Relaxed structures: P42/mnm MgF2(110) on R-3 ZnPtF6(11-20)

4 cells of MgF2(110) on 2 of ZnPtF6(11-20), with [1-11] along [2-201]; the film is strained by +3.2% and −4.2% in the plane and +0.2% along its normal. The learned potential PET-MAD placed the film on the substrate, for up to three pairs of terminations. DFT then relaxed up to 6 Å on each side of the interface, with the rest of the substrate held and the rest of the film rigid, and the same atoms of each slab alone.

The interface (192 F, 48 Mg, 16 Pt and 16 Zn atoms), relaxed in r2SCAN+rVV10:
272
Lattice="0.9547 7.2075 0 -10.7705 0 0 0 0 53.76" pbc="T T F"
F -8.087 6.712 6.896
F -2.702 6.712 6.896
F -5.518 6.691 7.604
F -0.133 6.691 7.604
F -7.882 1.881 7.784
F -2.497 1.881 7.784
Pt -8.081 0.015 8.434
Pt -2.695 0.015 8.434
Zn -7.508 3.474 8.793
Zn -2.123 3.474 8.793
F -7.344 5.367 9.069
F -1.959 5.367 9.069
F -9.755 0.587 9.34
F -4.369 0.587 9.34
F -5.696 3.049 9.323
F -0.31 3.049 9.323
F -7.087 0.585 10.066
F -1.702 0.585 10.066
F -9.955 5.337 10.203
F -4.57 5.337 10.203
F -8.563 2.986 10.327
F -3.178 2.986 10.327
Zn -5.389 0.02 10.941
Zn -0.004 0.02 10.941
Pt -10.271 3.603 11.028
Pt -4.886 3.603 11.028
F -6.604 4.184 11.721
F -1.219 4.184 11.721
F -5.191 1.85 11.807
F 0.195 1.85 11.807
F -8.104 6.625 11.841
F -2.719 6.625 11.841
F -7.845 1.773 12.643
F -2.459 1.773 12.643
F -9.381 4.18 12.642
F -3.995 4.18 12.642
F -5.45 6.637 12.592
F -0.065 6.637 12.592
Pt -8.078 0 13.423
Pt -2.693 0 13.423
Zn -7.601 3.604 13.423
Zn -2.215 3.604 13.423
F -9.764 0.577 14.22
F -4.379 0.577 14.22
F -7.368 5.439 14.214
F -1.983 5.439 14.214
F -5.877 3.013 14.276
F -0.491 3.013 14.276
F -7.109 0.591 15.012
F -1.724 0.591 15.012
F -8.607 3.027 15.068
F -3.221 3.027 15.068
F -10.048 5.372 15.074
F -4.663 5.372 15.074
Zn -5.385 0 15.865
Zn 0 0 15.865
Pt -4.908 3.604 15.865
Pt 0.477 3.604 15.865
F -5.153 1.836 16.657
F 0.232 1.836 16.657
F -6.594 4.18 16.663
F -1.209 4.18 16.663
F -8.092 6.616 16.718
F -2.707 6.616 16.718
F -7.833 1.768 17.516
F -2.447 1.768 17.516
F -9.325 4.195 17.454
F -3.939 4.195 17.454
F -5.437 6.631 17.51
F -0.051 6.631 17.51
Pt -8.078 0 18.307
Pt -2.693 0 18.307
Zn -7.601 3.604 18.307
Zn -2.215 3.604 18.307
F -9.764 0.577 19.105
F -4.379 0.577 19.105
F -7.368 5.439 19.099
F -1.983 5.439 19.099
F -5.877 3.013 19.161
F -0.491 3.013 19.161
F -7.109 0.591 19.896
F -1.724 0.591 19.896
F -8.607 3.027 19.952
F -3.221 3.027 19.952
F -10.048 5.372 19.958
F -4.663 5.372 19.958
Zn -5.385 0 20.75
Zn 0 0 20.75
Pt -4.908 3.604 20.75
Pt 0.477 3.604 20.75
F -10.503 1.834 21.528
F -5.149 1.837 21.508
F -2.628 6.777 21.509
F -6.579 4.15 21.575
F -1.193 4.168 21.579
F -8.095 6.616 21.588
F -9.296 4.181 22.31
F -3.91 4.152 22.318
F -0.033 6.537 22.405
F -7.954 1.712 22.458
F -2.124 1.753 22.488
F -5.483 6.718 22.457
Pt -2.646 -0.001 23.153
Pt -7.23 7.152 23.229
Zn -7.621 3.522 23.251
Zn -2.132 3.623 23.256
F -4.314 0.699 23.834
F -5.91 2.803 23.941
F -7.383 5.362 23.946
F -2.34 5.542 23.875
F -9.872 0.381 24.093
F -0.434 4.017 24.305
F -8.835 2.868 24.723
F -3.095 2.973 24.802
F -4.762 5.33 24.843
F -1.785 0.286 24.878
F -7.332 0.463 24.912
Zn -4.525 7.196 25.184
Pt -4.895 3.478 25.499
F -9.312 5.436 25.671
Zn -0.067 0.063 25.902
Pt -10.142 3.691 25.907
F -0.259 1.994 26.107
F -6.61 3.955 26.134
F -5.06 1.611 26.165
F -3.915 4.204 26.962
F -0.665 4.543 27.093
F -9.009 3.191 27.386
F -0.143 0.035 27.835
F -2.682 1.758 27.945
F -7.569 5.558 27.985
F -5.615 2.893 28.297
F -5.144 6.183 28.792
F -8.536 1.004 29.018
Mg -3.835 2.719 29.148
F -0.38 2.664 29.103
Mg -6.322 4.637 29.126
F -1.453 6.487 29.146
Mg -1.426 0.998 29.159
F -2.819 4.413 29.173
Mg -0.894 4.577 29.212
Mg -8.639 6.483 29.229
Mg -6.621 1.421 29.346
Mg -9.263 2.883 29.348
F -9.767 4.831 29.393
Mg -3.366 6.283 29.426
F -4.742 0.958 29.493
F -7.452 3.171 29.745
F -0.111 0.2 30.454
F -2.56 1.922 30.535
F -4.983 3.822 30.509
F -7.383 5.705 30.551
F -6.802 0.974 31.236
F -0.972 4.565 31.214
F -9.377 2.689 31.282
F -3.422 6.291 31.311
Mg -0.18 0.107 32.49
F -4.585 1.753 32.476
Mg -8.033 1.898 32.534
Mg -2.645 1.886 32.508
F -7.035 3.561 32.493
Mg -5.086 3.714 32.495
Mg 0.27 3.691 32.539
F -9.486 5.359 32.457
Mg -7.538 5.511 32.507
F -1.164 7.14 32.464
Mg -5.579 0.088 32.556
F -9.022 0.234 32.558
F -0.723 2.024 32.584
F -3.149 3.813 32.573
Mg -2.156 5.469 32.564
F -5.607 5.637 32.59
F -6.796 0.995 33.819
F -9.25 2.797 33.819
F -0.933 4.599 33.819
F -3.387 6.401 33.819
F -0.184 0.095 34.5
F -2.638 1.897 34.5
F -5.092 3.699 34.5
F -7.546 5.501 34.5
F -8.734 0.859 35.784
Mg -6.796 0.996 35.783
Mg -1.411 0.996 35.783
F -4.859 1.133 35.783
F -0.417 2.66 35.784
Mg -9.25 2.798 35.783
Mg -3.865 2.798 35.783
F -7.313 2.935 35.783
F -2.871 4.462 35.784
Mg -6.319 4.599 35.783
Mg -0.934 4.6 35.783
F -9.767 4.737 35.783
F -5.325 6.264 35.784
Mg -8.773 6.401 35.783
Mg -3.388 6.402 35.783
F -1.451 6.539 35.783
F -0.184 0.094 37.067
F -2.638 1.896 37.067
F -5.091 3.698 37.067
F -7.545 5.5 37.067
F -6.796 0.996 37.749
F -9.25 2.798 37.749
F -0.934 4.6 37.749
F -3.388 6.402 37.749
Mg -5.569 0.095 39.032
Mg -0.184 0.095 39.032
F -9.018 0.232 39.032
F -4.575 1.76 39.032
Mg -8.023 1.897 39.032
Mg -2.638 1.897 39.032
F -0.701 2.034 39.032
F -7.029 3.561 39.032
Mg -5.092 3.699 39.032
Mg 0.294 3.699 39.032
F -3.155 3.836 39.032
F -9.483 5.363 39.032
Mg -7.546 5.501 39.032
Mg -2.16 5.5 39.032
F -5.609 5.638 39.032
F -1.167 7.165 39.032
F -6.796 0.995 40.316
F -9.25 2.797 40.316
F -0.933 4.599 40.316
F -3.387 6.401 40.316
F -0.184 0.095 40.997
F -2.638 1.897 40.997
F -5.092 3.699 40.997
F -7.546 5.501 40.997
Mg -1.41 0.996 42.246
Mg -3.864 2.798 42.246
Mg -6.318 4.6 42.246
Mg -8.772 6.402 42.246
F -8.735 0.853 42.288
Mg -6.797 0.996 42.334
F -4.857 1.14 42.294
F -0.419 2.655 42.288
Mg -9.251 2.798 42.334
F -7.311 2.942 42.294
F -2.873 4.457 42.288
Mg -0.934 4.6 42.334
F -9.765 4.743 42.294
F -5.327 6.259 42.288
Mg -3.388 6.401 42.334
F -1.448 6.545 42.294
F -0.18 0.098 43.546
F -2.634 1.9 43.546
F -5.088 3.702 43.546
F -7.541 5.504 43.546
F -6.8 0.991 44.306
F -9.254 2.793 44.306
F -0.937 4.595 44.306
F -3.391 6.397 44.306
Mg -0.185 0.093 45.449
Mg -2.638 1.895 45.449
Mg -5.092 3.697 45.449
Mg -7.546 5.499 45.449
Mg -5.569 0.093 45.727
F -9.047 0.191 45.68
F -4.547 1.797 45.656
Mg -8.023 1.895 45.727
F -0.731 1.993 45.68
F -7.001 3.599 45.656
Mg 0.293 3.696 45.727
F -3.185 3.795 45.68
F -9.454 5.401 45.656
Mg -2.161 5.498 45.727
F -5.639 5.596 45.68
F -1.138 7.202 45.656
F -6.795 0.995 46.872
F -9.249 2.796 46.872
F -0.932 4.598 46.872
F -3.386 6.4 46.872

The strained slab of P42/mnm MgF2(110) alone (96 F and 48 Mg atoms), relaxed in r2SCAN+rVV10:
144
Lattice="0.9547 7.2075 0 -10.7705 0 0 0 0 32" pbc="T T F"
F -0.185 0.085 6.535
F -2.639 1.887 6.535
F -5.093 3.688 6.535
F -7.547 5.49 6.534
F -8.707 0.883 7.75
Mg -1.413 0.983 7.667
F -4.891 1.082 7.742
F -0.39 2.686 7.75
Mg -3.868 2.785 7.667
F -7.344 2.884 7.743
F -2.844 4.487 7.749
Mg -6.321 4.587 7.666
F -9.798 4.686 7.742
F -5.298 6.29 7.75
Mg -8.775 6.389 7.666
F -1.482 6.488 7.742
Mg -6.798 0.983 7.949
Mg -9.252 2.785 7.949
Mg -0.936 4.587 7.949
Mg -3.39 6.389 7.949
F -0.187 0.08 9.099
F -2.642 1.882 9.099
F -5.096 3.684 9.099
F -7.549 5.487 9.099
F -6.798 0.984 9.859
F -9.251 2.787 9.859
F -0.933 4.59 9.859
F -3.388 6.391 9.859
Mg -0.185 0.083 11.07
F -9.016 0.226 11.111
F -4.579 1.743 11.116
Mg -2.64 1.885 11.07
F -0.7 2.027 11.113
F -7.033 3.545 11.115
Mg -5.094 3.687 11.07
F -3.154 3.829 11.113
F -9.487 5.346 11.115
Mg -7.548 5.489 11.07
F -5.608 5.631 11.112
F -1.17 7.148 11.115
Mg -5.57 0.083 11.158
Mg -8.024 1.885 11.158
Mg 0.292 3.687 11.158
Mg -2.162 5.489 11.158
F -6.798 0.984 12.409
F -9.252 2.785 12.409
F -0.935 4.587 12.409
F -3.389 6.389 12.409
F -0.186 0.084 13.091
F -2.64 1.886 13.091
F -5.094 3.688 13.091
F -7.548 5.489 13.091
F -8.736 0.847 14.374
Mg -6.798 0.985 14.374
Mg -1.413 0.984 14.374
F -4.861 1.122 14.374
F -0.419 2.649 14.374
Mg -9.252 2.787 14.374
Mg -3.867 2.786 14.374
F -7.315 2.924 14.374
F -2.873 4.451 14.374
Mg -6.321 4.588 14.374
Mg -0.936 4.589 14.374
F -9.769 4.725 14.374
F -5.327 6.253 14.374
Mg -8.774 6.39 14.374
Mg -3.39 6.391 14.374
F -1.453 6.527 14.374
F -0.186 0.083 15.658
F -2.639 1.885 15.658
F -5.093 3.686 15.658
F -7.547 5.488 15.658
F -6.798 0.985 16.339
F -9.252 2.787 16.339
F -0.935 4.588 16.339
F -3.389 6.39 16.339
Mg -5.571 0.083 17.623
Mg -0.186 0.084 17.623
F -9.02 0.221 17.623
F -4.577 1.748 17.623
Mg -8.025 1.885 17.623
Mg -2.64 1.886 17.623
F -0.703 2.023 17.623
F -7.031 3.55 17.623
Mg -5.094 3.688 17.623
Mg 0.292 3.687 17.623
F -3.157 3.824 17.623
F -9.485 5.352 17.623
Mg -7.548 5.49 17.623
Mg -2.162 5.489 17.623
F -5.611 5.626 17.623
F -1.169 7.154 17.623
F -6.798 0.984 18.906
F -9.252 2.785 18.906
F -0.935 4.587 18.906
F -3.389 6.389 18.906
F -0.186 0.084 19.588
F -2.64 1.886 19.588
F -5.094 3.688 19.588
F -7.548 5.489 19.588
Mg -1.412 0.985 20.836
Mg -3.866 2.787 20.836
Mg -6.32 4.589 20.836
Mg -8.774 6.391 20.836
F -8.737 0.842 20.879
Mg -6.798 0.984 20.925
F -4.859 1.128 20.885
F -0.421 2.643 20.879
Mg -9.252 2.786 20.925
F -7.313 2.93 20.885
F -2.875 4.445 20.879
Mg -0.936 4.588 20.925
F -9.767 4.732 20.885
F -5.329 6.247 20.879
Mg -3.39 6.39 20.925
F -1.45 6.534 20.885
F -0.181 0.087 22.137
F -2.635 1.889 22.137
F -5.089 3.691 22.137
F -7.543 5.492 22.137
F -6.802 0.979 22.897
F -9.256 2.781 22.897
F -0.939 4.583 22.897
F -3.393 6.385 22.897
Mg -0.186 0.082 24.039
Mg -2.64 1.884 24.039
Mg -5.094 3.686 24.039
Mg -7.548 5.487 24.039
F -4.549 1.785 24.246
F -7.003 3.587 24.246
F -9.456 5.389 24.246
F -1.14 7.191 24.246
Mg -5.571 0.081 24.317
F -9.049 0.179 24.271
Mg -8.025 1.883 24.317
F -0.733 1.981 24.271
Mg 0.291 3.685 24.317
F -3.187 3.783 24.271
Mg -2.163 5.487 24.317
F -5.641 5.585 24.271
F -6.797 0.983 25.462
F -9.251 2.785 25.462
F -0.934 4.587 25.462
F -3.388 6.389 25.462
